Relaxed structures from a DFT study of a neutral Ga atom on Si's site in clean Si(001)-2×1, with its top two layers of Ge

They can include metastable forms and reference structures, such as a clean host or a free molecule. Learned potentials proposed many of the starting structures, and made any amorphous part.

A slab (GaGe32H32Si191, net moment 0.7 μB), relaxed in r2SCAN+rVV10 with the first 64 atoms held:
256
Lattice="15.3748 0 0 0 15.3748 0 0 0 32.5" pbc="T T F"
H 1.133 1.922 6
H 2.711 1.922 6
H 4.977 1.922 6
H 6.554 1.922 6
H 8.82 1.922 6
H 10.398 1.922 6
H 12.664 1.922 6
H 14.242 1.922 6
H 1.133 5.766 6
H 2.711 5.766 6
H 4.977 5.766 6
H 6.554 5.766 6
H 8.82 5.766 6
H 10.398 5.766 6
H 12.664 5.766 6
H 14.242 5.766 6
H 1.133 9.609 6
H 2.711 9.609 6
H 4.977 9.609 6
H 6.554 9.609 6
H 8.82 9.609 6
H 10.398 9.609 6
H 12.664 9.609 6
H 14.242 9.609 6
H 1.133 13.453 6
H 2.711 13.453 6
H 4.977 13.453 6
H 6.554 13.453 6
H 8.82 13.453 6
H 10.398 13.453 6
H 12.664 13.453 6
H 14.242 13.453 6
Si 0 1.922 6.968
Si 3.844 1.922 6.968
Si 7.687 1.922 6.968
Si 11.531 1.922 6.968
Si 0 5.766 6.968
Si 3.844 5.766 6.968
Si 7.687 5.766 6.968
Si 11.531 5.766 6.968
Si 0 9.609 6.968
Si 3.844 9.609 6.968
Si 7.687 9.609 6.968
Si 11.531 9.609 6.968
Si 0 13.453 6.968
Si 3.844 13.453 6.968
Si 7.687 13.453 6.968
Si 11.531 13.453 6.968
Si 0 0 8.327
Si 3.844 0 8.327
Si 7.687 0 8.327
Si 11.531 0 8.327
Si 0 3.844 8.327
Si 3.844 3.844 8.327
Si 7.687 3.844 8.327
Si 11.531 3.844 8.327
Si 0 7.687 8.327
Si 3.844 7.687 8.327
Si 7.687 7.687 8.327
Si 11.531 7.687 8.327
Si 0 11.531 8.327
Si 3.844 11.531 8.327
Si 7.687 11.531 8.327
Si 11.531 11.531 8.327
Si 5.766 0.001 9.688
Si 9.609 0.001 9.683
Si 1.922 3.843 9.682
Si 5.766 3.844 9.688
Si 9.609 3.845 9.683
Si 13.453 3.843 9.687
Si 1.922 7.687 9.682
Si 5.766 7.687 9.688
Si 9.609 7.687 9.683
Si 13.453 7.687 9.687
Si 1.921 11.533 9.68
Si 5.766 11.53 9.688
Si 9.609 11.531 9.683
Si 13.454 11.533 9.685
Si 1.921 15.373 9.681
Si 13.454 15.373 9.685
Si 1.919 1.919 11.035
Si 5.767 1.923 11.048
Si 9.608 1.922 11.04
Si 13.455 1.919 11.043
Si 1.922 5.765 11.039
Si 5.767 5.766 11.049
Si 9.608 5.766 11.041
Si 13.452 5.765 11.048
Si 1.919 9.612 11.034
Si 5.766 9.609 11.048
Si 9.608 9.609 11.039
Si 13.455 9.612 11.043
Si 1.922 13.453 11.039
Si 5.766 13.453 11.047
Si 9.608 13.453 11.039
Si 13.452 13.453 11.048
Si 0.005 1.92 12.401
Si 3.834 1.919 12.395
Si 7.693 1.927 12.407
Si 11.53 1.919 12.396
Si 0.005 5.764 12.402
Si 3.839 5.765 12.402
Si 7.692 5.765 12.406
Si 11.526 5.765 12.403
Si 0.005 9.608 12.401
Si 3.834 9.613 12.395
Si 7.693 9.603 12.406
Si 11.53 9.613 12.395
Si 0.005 13.452 12.402
Si 3.84 13.453 12.402
Si 7.692 13.453 12.404
Si 11.525 13.453 12.404
Si 0.01 -0.001 13.761
Si 3.839 0.001 13.76
Si 7.697 0.002 13.762
Si 11.524 0.001 13.76
Si 0.005 3.841 13.761
Si 3.83 3.837 13.753
Si 7.694 3.848 13.77
Si 11.523 3.836 13.754
Si 0.01 7.687 13.761
Si 3.834 7.695 13.752
Si 7.698 7.684 13.771
Si 11.528 7.695 13.752
Si 0.004 11.529 13.76
Si 3.833 11.531 13.76
Si 7.692 11.529 13.76
Si 11.519 11.53 13.761
Si 1.926 0.001 15.136
Si 5.768 0.004 15.106
Si 9.611 0.004 15.139
Si 13.455 0 15.102
Si 1.919 3.845 15.135
Si 13.449 3.844 15.102
Si 5.751 3.851 15.099
Si 9.618 3.852 15.134
Si 1.926 7.685 15.134
Si 5.755 7.677 15.098
Si 9.626 7.677 15.133
Si 13.455 7.684 15.101
Si 1.918 11.53 15.135
Si 5.763 11.527 15.104
Si 9.604 11.525 15.139
Si 13.449 11.528 15.103
Si 5.745 5.766 16.446
Si 1.923 1.923 16.501
Si 5.77 1.93 16.455
Si 9.604 1.929 16.503
Si 13.452 1.922 16.454
Si 1.914 5.765 16.506
Si 9.63 5.766 16.496
Si 13.461 5.764 16.458
Si 1.92 9.607 16.5
Si 5.766 9.602 16.452
Si 9.603 9.6 16.501
Si 13.45 9.605 16.454
Si 1.921 13.453 16.5
Si 5.766 13.453 16.452
Si 9.608 13.452 16.5
Si 13.451 13.452 16.453
Si 3.871 1.927 17.835
Si 7.662 1.913 17.85
Si 11.553 1.924 17.835
Si 15.351 1.921 17.835
Si 3.862 5.761 17.821
Ga 7.665 5.76 17.837
Si 11.563 5.76 17.823
Si 15.351 5.769 17.835
Si 3.868 9.608 17.834
Si 7.658 9.604 17.845
Si 11.551 9.604 17.835
Si 15.349 9.605 17.835
Si 3.869 13.449 17.835
Si 11.554 13.447 17.836
Si 7.662 13.452 17.838
Si 15.349 13.457 17.835
Si 3.867 0.001 19.186
Si 15.322 0.002 19.199
Si 3.901 3.848 19.2
Si 7.664 3.816 19.215
Si 11.578 3.843 19.199
Si 15.351 3.845 19.19
Si 3.869 7.682 19.185
Si 7.625 7.71 19.22
Si 11.544 7.679 19.19
Si 15.319 7.687 19.201
Si 3.893 11.529 19.199
Si 7.661 11.532 19.187
Si 11.581 11.524 19.196
Si 15.347 11.531 19.187
Si 7.634 15.367 19.201
Si 11.553 15.373 19.188
Si 1.911 0.003 20.473
Si 1.937 3.845 20.473
Si 9.621 3.815 20.486
Si 1.912 7.69 20.47
Si 9.584 7.692 20.481
Si 1.929 11.533 20.473
Si 9.619 11.517 20.472
Si 9.597 15.368 20.477
Si 13.427 0 20.63
Si 5.793 3.823 20.637
Si 13.473 3.842 20.627
Si 5.74 7.698 20.633
Si 13.422 7.688 20.629
Si 5.786 11.526 20.628
Si 13.473 11.529 20.629
Si 5.739 15.372 20.629
Si 1.925 1.924 21.809
Si 9.628 1.902 21.835
Si 1.92 5.769 21.805
Si 9.605 5.754 21.801
Si 1.92 9.611 21.807
Si 9.621 9.608 21.828
Si 9.609 13.44 21.802
Si 1.917 13.456 21.805
Si 5.756 1.911 22.031
Si 13.452 1.922 22.012
Si 5.765 5.763 22.006
Si 13.447 5.764 22.007
Si 5.754 9.613 22.028
Si 13.447 9.609 22.012
Si 5.762 13.449 22.015
Si 13.446 13.451 22.006
Ge 3.789 5.623 23.348
Ge 11.469 5.641 23.348
Ge 0.052 5.897 23.346
Ge 7.741 5.898 23.347
Ge 11.468 13.33 23.346
Ge 0.05 13.583 23.345
Ge 7.746 13.588 23.343
Ge 0.056 1.783 23.351
Ge 7.745 1.771 23.354
Ge 3.78 2.044 23.363
Ge 11.496 2.063 23.387
Ge 0.053 9.471 23.351
Ge 7.741 9.467 23.353
Ge 3.776 9.749 23.359
Ge 11.485 9.761 23.376
Ge 3.781 13.31 23.35
Ge 10.573 0.012 24.211
Ge 0.977 3.84 24.198
Ge 8.666 3.839 24.191
Ge 2.849 7.681 24.197
Ge 10.563 7.699 24.196
Ge 0.971 11.527 24.203
Ge 8.674 11.527 24.195
Ge 2.835 15.362 24.208
Ge 11.026 3.864 25.049
Ge 0.49 7.68 25.046
Ge 8.197 7.682 25.05
Ge 0.477 15.365 25.05
Ge 3.335 3.842 25.056
Ge 3.326 11.535 25.065
Ge 11.036 11.554 25.057
Ge 8.199 15.363 25.058

A slab (GaGe32H32Si191), relaxed in r2SCAN+rVV10 with the first 64 atoms held:
256
Lattice="15.3748 0 0 0 15.3748 0 0 0 32.5" pbc="T T F"
H 1.133 1.922 6
H 2.711 1.922 6
H 4.977 1.922 6
H 6.554 1.922 6
H 8.82 1.922 6
H 10.398 1.922 6
H 12.664 1.922 6
H 14.242 1.922 6
H 1.133 5.766 6
H 2.711 5.766 6
H 4.977 5.766 6
H 6.554 5.766 6
H 8.82 5.766 6
H 10.398 5.766 6
H 12.664 5.766 6
H 14.242 5.766 6
H 1.133 9.609 6
H 2.711 9.609 6
H 4.977 9.609 6
H 6.554 9.609 6
H 8.82 9.609 6
H 10.398 9.609 6
H 12.664 9.609 6
H 14.242 9.609 6
H 1.133 13.453 6
H 2.711 13.453 6
H 4.977 13.453 6
H 6.554 13.453 6
H 8.82 13.453 6
H 10.398 13.453 6
H 12.664 13.453 6
H 14.242 13.453 6
Si 0 1.922 6.968
Si 3.844 1.922 6.968
Si 7.687 1.922 6.968
Si 11.531 1.922 6.968
Si 0 5.766 6.968
Si 3.844 5.766 6.968
Si 7.687 5.766 6.968
Si 11.531 5.766 6.968
Si 0 9.609 6.968
Si 3.844 9.609 6.968
Si 7.687 9.609 6.968
Si 11.531 9.609 6.968
Si 0 13.453 6.968
Si 3.844 13.453 6.968
Si 7.687 13.453 6.968
Si 11.531 13.453 6.968
Si 0 0 8.327
Si 3.844 0 8.327
Si 7.687 0 8.327
Si 11.531 0 8.327
Si 0 3.844 8.327
Si 3.844 3.844 8.327
Si 7.687 3.844 8.327
Si 11.531 3.844 8.327
Si 0 7.687 8.327
Si 3.844 7.687 8.327
Si 7.687 7.687 8.327
Si 11.531 7.687 8.327
Si 0 11.531 8.327
Si 3.844 11.531 8.327
Si 7.687 11.531 8.327
Si 11.531 11.531 8.327
Si 1.922 0.001 9.683
Si 5.765 0.001 9.688
Si 9.61 -0.001 9.683
Si 13.453 -0.001 9.687
Si 1.922 3.846 9.683
Si 5.761 3.844 9.683
Si 9.614 3.841 9.678
Si 13.452 3.845 9.688
Si 1.922 7.688 9.684
Si 5.767 7.688 9.693
Si 9.608 7.687 9.688
Si 13.453 7.687 9.688
Si 1.922 11.529 9.683
Si 5.76 11.533 9.682
Si 9.613 11.531 9.679
Si 13.452 11.529 9.688
Si 1.923 1.923 11.039
Si 5.768 1.924 11.047
Si 9.608 1.922 11.039
Si 13.453 1.922 11.047
Si 1.926 5.767 11.042
Si 5.775 5.757 11.047
Si 9.601 5.755 11.037
Si 1.925 9.609 11.043
Si 5.774 9.621 11.045
Si 9.6 9.618 11.039
Si 1.923 13.452 11.039
Si 5.767 13.453 11.047
Si 9.608 13.451 11.039
Si 13.452 13.452 11.047
Si 13.45 5.766 11.051
Si 13.448 9.608 11.051
Si 0.005 1.922 12.401
Si 3.841 1.924 12.402
Si 7.693 1.914 12.407
Si 11.526 1.923 12.402
Si 7.694 5.747 12.395
Si 0.006 5.767 12.401
Si 3.846 5.772 12.404
Si 11.519 5.771 12.403
Si 0.004 9.607 12.402
Si 3.845 9.604 12.403
Si 7.689 9.626 12.395
Si 11.519 9.603 12.404
Si 0.005 13.451 12.401
Si 3.84 13.453 12.402
Si 7.692 13.46 12.406
Si 11.525 13.451 12.402
Si 7.7 3.838 13.746
Si 7.699 11.535 13.745
Si 0.006 -0.001 13.759
Si 3.834 0.001 13.759
Si 7.693 -0.001 13.759
Si 11.52 -0.001 13.759
Si 0.012 3.845 13.761
Si 3.842 3.848 13.759
Si 11.524 3.847 13.759
Si 0.005 7.687 13.763
Si 3.826 7.689 13.777
Ga 7.696 7.687 13.766
Si 11.526 7.687 13.778
Si 0.011 11.529 13.761
Si 3.842 11.529 13.759
Si 11.524 11.527 13.759
Si 1.919 0 15.134
Si 5.763 0 15.103
Si 9.606 -0.001 15.136
Si 13.45 -0.001 15.101
Si 1.928 3.845 15.133
Si 9.61 3.849 15.133
Si 13.456 3.845 15.1
Si 5.775 3.85 15.099
Si 1.91 7.688 15.133
Si 5.741 7.688 15.113
Si 9.627 7.685 15.149
Si 13.457 7.686 15.099
Si 1.927 11.53 15.133
Si 5.774 11.525 15.1
Si 9.609 11.523 15.133
Si 13.455 11.529 15.1
Si 5.766 1.926 16.448
Si 5.766 13.449 16.449
Si 1.923 1.923 16.499
Si 9.611 1.925 16.496
Si 13.453 1.922 16.451
Si 1.924 5.766 16.501
Si 5.755 5.773 16.455
Si 9.625 5.771 16.503
Si 13.454 5.765 16.455
Si 1.924 9.609 16.501
Si 5.754 9.603 16.454
Si 9.624 9.602 16.503
Si 13.453 9.608 16.454
Si 9.61 13.448 16.495
Si 1.923 13.452 16.498
Si 13.453 13.451 16.452
Si 3.87 1.919 17.833
Si 7.664 1.926 17.831
Si 11.557 1.919 17.834
Si 15.351 1.924 17.833
Si 3.866 5.759 17.841
Si 7.666 5.766 17.823
Si 11.56 5.757 17.843
Si 15.353 5.761 17.834
Si 3.866 9.615 17.842
Si 7.664 9.608 17.823
Si 11.561 9.614 17.842
Si 15.351 9.613 17.834
Si 7.664 13.448 17.831
Si 3.869 13.454 17.834
Si 11.555 13.454 17.834
Si 15.351 13.45 17.833
Si 3.898 -0.001 19.196
Si 7.666 0 19.183
Si 11.586 -0.001 19.197
Si 15.353 0 19.187
Si 3.863 3.838 19.194
Si 7.636 3.848 19.191
Si 11.56 3.837 19.196
Si 15.323 3.842 19.2
Si 3.899 7.687 19.195
Si 7.667 7.687 19.181
Si 11.586 7.686 19.196
Si 15.354 7.688 19.187
Si 3.862 11.535 19.195
Si 7.636 11.526 19.191
Si 11.561 11.534 19.195
Si 15.323 11.532 19.2
Si 1.936 0 20.473
Si 9.623 -0.001 20.471
Si 1.907 3.839 20.479
Si 9.596 3.842 20.472
Si 1.938 7.688 20.472
Si 9.623 7.686 20.47
Si 1.906 11.535 20.48
Si 9.596 11.529 20.471
Si 5.792 -0.001 20.625
Si 13.48 -0.001 20.628
Si 5.744 3.844 20.624
Si 13.433 3.839 20.634
Si 5.794 7.687 20.623
Si 13.48 7.686 20.627
Si 5.743 11.531 20.625
Si 13.432 11.535 20.634
Si 1.923 1.918 21.812
Si 9.609 1.921 21.807
Si 1.923 5.766 21.808
Si 9.61 5.765 21.806
Si 1.924 9.61 21.808
Si 9.611 9.607 21.806
Si 1.92 13.457 21.814
Si 9.609 13.451 21.804
Si 5.768 1.922 22.003
Si 13.457 1.917 22.012
Si 5.768 5.766 22.005
Si 13.455 5.765 22.01
Si 5.768 9.608 22.003
Si 13.456 9.608 22.007
Si 5.768 13.452 22.006
Si 13.457 13.455 22.015
Ge 3.794 1.782 23.349
Ge 11.478 1.783 23.348
Ge 7.742 2.06 23.349
Ge 7.743 5.63 23.348
Ge 3.791 5.898 23.348
Ge 11.478 5.903 23.348
Ge 3.794 9.47 23.348
Ge 11.478 9.471 23.348
Ge 0.057 9.744 23.349
Ge 7.743 9.747 23.347
Ge 7.744 13.318 23.347
Ge 3.792 13.586 23.349
Ge 11.474 13.588 23.347
Ge 0.057 2.053 23.354
Ge 0.057 5.627 23.35
Ge 0.056 13.316 23.358
Ge 8.661 0.002 24.185
Ge 2.874 3.84 24.187
Ge 10.558 3.843 24.182
Ge 0.978 7.685 24.188
Ge 8.66 7.689 24.185
Ge 2.875 11.527 24.185
Ge 10.557 11.529 24.185
Ge 0.981 15.372 24.196
Ge 11.024 -0.001 25.038
Ge 0.51 3.841 25.04
Ge 8.195 3.845 25.037
Ge 3.342 7.685 25.037
Ge 11.024 7.687 25.038
Ge 0.513 11.526 25.041
Ge 8.194 11.532 25.035
Ge 3.348 15.373 25.039

A slab (GaGe32H32Si191), relaxed in r2SCAN+rVV10 with the first 64 atoms held:
256
Lattice="15.3748 0 0 0 15.3748 0 0 0 32.5" pbc="T T F"
H 1.133 1.922 6
H 2.711 1.922 6
H 4.977 1.922 6
H 6.554 1.922 6
H 8.82 1.922 6
H 10.398 1.922 6
H 12.664 1.922 6
H 14.242 1.922 6
H 1.133 5.766 6
H 2.711 5.766 6
H 4.977 5.766 6
H 6.554 5.766 6
H 8.82 5.766 6
H 10.398 5.766 6
H 12.664 5.766 6
H 14.242 5.766 6
H 1.133 9.609 6
H 2.711 9.609 6
H 4.977 9.609 6
H 6.554 9.609 6
H 8.82 9.609 6
H 10.398 9.609 6
H 12.664 9.609 6
H 14.242 9.609 6
H 1.133 13.453 6
H 2.711 13.453 6
H 4.977 13.453 6
H 6.554 13.453 6
H 8.82 13.453 6
H 10.398 13.453 6
H 12.664 13.453 6
H 14.242 13.453 6
Si 0 1.922 6.968
Si 3.844 1.922 6.968
Si 7.687 1.922 6.968
Si 11.531 1.922 6.968
Si 0 5.766 6.968
Si 3.844 5.766 6.968
Si 7.687 5.766 6.968
Si 11.531 5.766 6.968
Si 0 9.609 6.968
Si 3.844 9.609 6.968
Si 7.687 9.609 6.968
Si 11.531 9.609 6.968
Si 0 13.453 6.968
Si 3.844 13.453 6.968
Si 7.687 13.453 6.968
Si 11.531 13.453 6.968
Si 0 0 8.327
Si 3.844 0 8.327
Si 7.687 0 8.327
Si 11.531 0 8.327
Si 0 3.844 8.327
Si 3.844 3.844 8.327
Si 7.687 3.844 8.327
Si 11.531 3.844 8.327
Si 0 7.687 8.327
Si 3.844 7.687 8.327
Si 7.687 7.687 8.327
Si 11.531 7.687 8.327
Si 0 11.531 8.327
Si 3.844 11.531 8.327
Si 7.687 11.531 8.327
Si 11.531 11.531 8.327
Si 1.922 0 9.683
Si 5.765 0.001 9.688
Si 9.61 -0.001 9.683
Si 13.453 -0.001 9.687
Si 1.923 3.846 9.683
Si 5.762 3.844 9.683
Si 9.614 3.841 9.678
Si 13.453 3.845 9.688
Si 1.922 7.688 9.684
Si 5.766 7.688 9.693
Si 9.608 7.687 9.688
Si 13.452 7.687 9.688
Si 1.922 11.53 9.683
Si 5.761 11.533 9.682
Si 9.613 11.531 9.679
Si 13.452 11.528 9.688
Si 1.923 1.923 11.039
Si 5.768 1.924 11.048
Si 9.608 1.922 11.039
Si 13.453 1.922 11.047
Si 1.926 5.767 11.043
Si 5.775 5.757 11.047
Si 9.601 5.755 11.037
Si 1.925 9.609 11.042
Si 5.774 9.621 11.045
Si 9.6 9.618 11.038
Si 1.922 13.452 11.039
Si 5.767 13.453 11.047
Si 9.607 13.451 11.04
Si 13.452 13.451 11.047
Si 13.45 5.766 11.051
Si 13.448 9.608 11.051
Si 0.006 1.922 12.401
Si 3.84 1.924 12.402
Si 7.693 1.913 12.407
Si 11.525 1.923 12.402
Si 7.693 5.747 12.395
Si 0.005 5.767 12.402
Si 3.846 5.772 12.404
Si 11.52 5.771 12.403
Si 0.004 9.607 12.402
Si 3.845 9.605 12.403
Si 7.69 9.626 12.394
Si 11.518 9.603 12.404
Si 0.005 13.451 12.402
Si 3.84 13.452 12.402
Si 7.692 13.46 12.407
Si 11.525 13.45 12.402
Si 7.694 3.838 13.745
Si 7.692 11.535 13.745
Si 0.011 -0.001 13.76
Si 3.84 0.001 13.758
Si 7.699 -0.001 13.76
Si 11.525 -0.001 13.758
Si 0.006 3.844 13.76
Si 3.836 3.848 13.76
Si 11.518 3.846 13.76
Si 0.011 7.687 13.764
Si 3.832 7.689 13.776
Ga 7.703 7.687 13.766
Si 11.533 7.687 13.777
Si 0.005 11.528 13.76
Si 3.836 11.528 13.76
Si 11.518 11.527 13.76
Si 1.927 0 15.134
Si 5.769 0 15.103
Si 13.456 0 15.101
Si 1.92 3.845 15.134
Si 9.602 3.849 15.133
Si 13.449 3.844 15.101
Si 5.768 3.85 15.1
Si 1.918 7.687 15.133
Si 5.748 7.689 15.111
Si 9.636 7.684 15.15
Si 13.464 7.687 15.099
Si 1.919 11.53 15.134
Si 5.767 11.524 15.1
Si 9.6 11.523 15.133
Si 13.448 11.529 15.101
Si 9.614 15.373 15.136
Si 5.766 1.926 16.449
Si 5.766 13.449 16.448
Si 1.923 1.922 16.499
Si 9.611 1.924 16.496
Si 13.453 1.922 16.452
Si 1.923 5.766 16.502
Si 5.754 5.774 16.453
Si 9.625 5.77 16.505
Si 13.453 5.766 16.453
Si 1.923 9.608 16.501
Si 5.754 9.602 16.456
Si 9.624 9.601 16.503
Si 13.453 9.608 16.455
Si 9.61 13.447 16.496
Si 1.923 13.452 16.499
Si 13.453 13.451 16.451
Si 3.869 1.924 17.834
Si 7.665 1.92 17.832
Si 11.556 1.924 17.835
Si 15.352 1.919 17.834
Si 3.867 5.754 17.841
Si 7.664 5.77 17.822
Si 11.561 5.752 17.843
Si 15.351 5.766 17.833
Si 3.865 9.619 17.843
Si 7.665 9.603 17.823
Si 11.559 9.619 17.843
Si 15.352 9.608 17.835
Si 3.869 13.449 17.833
Si 11.556 13.448 17.834
Si 7.663 13.453 17.831
Si 15.35 13.455 17.833
Si 3.867 -0.001 19.186
Si 7.635 -0.001 19.193
Si 15.322 -0.001 19.198
Si 3.893 3.839 19.204
Si 7.666 3.848 19.181
Si 11.592 3.837 19.206
Si 15.353 3.843 19.189
Si 3.867 7.686 19.186
Si 7.635 7.686 19.192
Si 11.554 7.685 19.186
Si 15.323 7.686 19.197
Si 3.893 11.536 19.205
Si 7.666 11.526 19.181
Si 11.591 11.535 19.206
Si 15.353 11.533 19.189
Si 11.555 15.373 19.187
Si 1.909 0 20.474
Si 9.596 -0.001 20.471
Si 1.933 3.841 20.479
Si 9.622 3.844 20.47
Si 1.909 7.687 20.474
Si 9.595 7.686 20.47
Si 1.933 11.536 20.479
Si 9.622 11.531 20.471
Si 5.742 -0.001 20.625
Si 13.429 -0.002 20.628
Si 5.794 3.842 20.625
Si 13.483 3.838 20.634
Si 5.743 7.686 20.624
Si 13.428 7.686 20.626
Si 5.793 11.529 20.624
Si 13.483 11.533 20.634
Si 1.92 1.92 21.811
Si 9.608 1.922 21.803
Si 1.923 5.766 21.81
Si 9.61 5.765 21.807
Si 1.922 9.61 21.807
Si 9.61 9.608 21.804
Si 1.921 13.457 21.814
Si 9.609 13.452 21.807
Si 5.767 1.921 22.006
Si 13.456 1.916 22.014
Si 5.767 5.764 22.004
Si 13.454 5.765 22.007
Si 5.767 9.607 22.005
Si 13.454 9.607 22.01
Si 5.768 13.451 22.004
Si 13.457 13.454 22.012
Ge 7.744 1.787 23.347
Ge 3.79 2.051 23.348
Ge 11.474 2.054 23.345
Ge 11.478 5.625 23.349
Ge 7.742 5.903 23.349
Ge 7.743 9.473 23.347
Ge 3.79 9.739 23.346
Ge 11.475 9.742 23.347
Ge 11.478 13.312 23.349
Ge 7.742 13.589 23.349
Ge 0.057 1.78 23.356
Ge 3.794 5.622 23.35
Ge 0.055 5.903 23.351
Ge 0.056 9.471 23.351
Ge 3.794 13.31 23.351
Ge 0.057 13.592 23.357
Ge 0.974 3.843 24.188
Ge 8.661 3.846 24.187
Ge 2.874 7.68 24.185
Ge 10.557 7.683 24.186
Ge 0.976 11.529 24.188
Ge 8.661 11.531 24.186
Ge 2.877 15.367 24.19
Ge 10.554 15.371 24.183
Ge 8.191 0.001 25.036
Ge 3.339 3.837 25.038
Ge 11.027 3.84 25.037
Ge 0.511 7.686 25.039
Ge 8.194 7.688 25.036
Ge 3.341 11.524 25.037
Ge 11.025 11.527 25.038
Ge 0.514 15.373 25.048
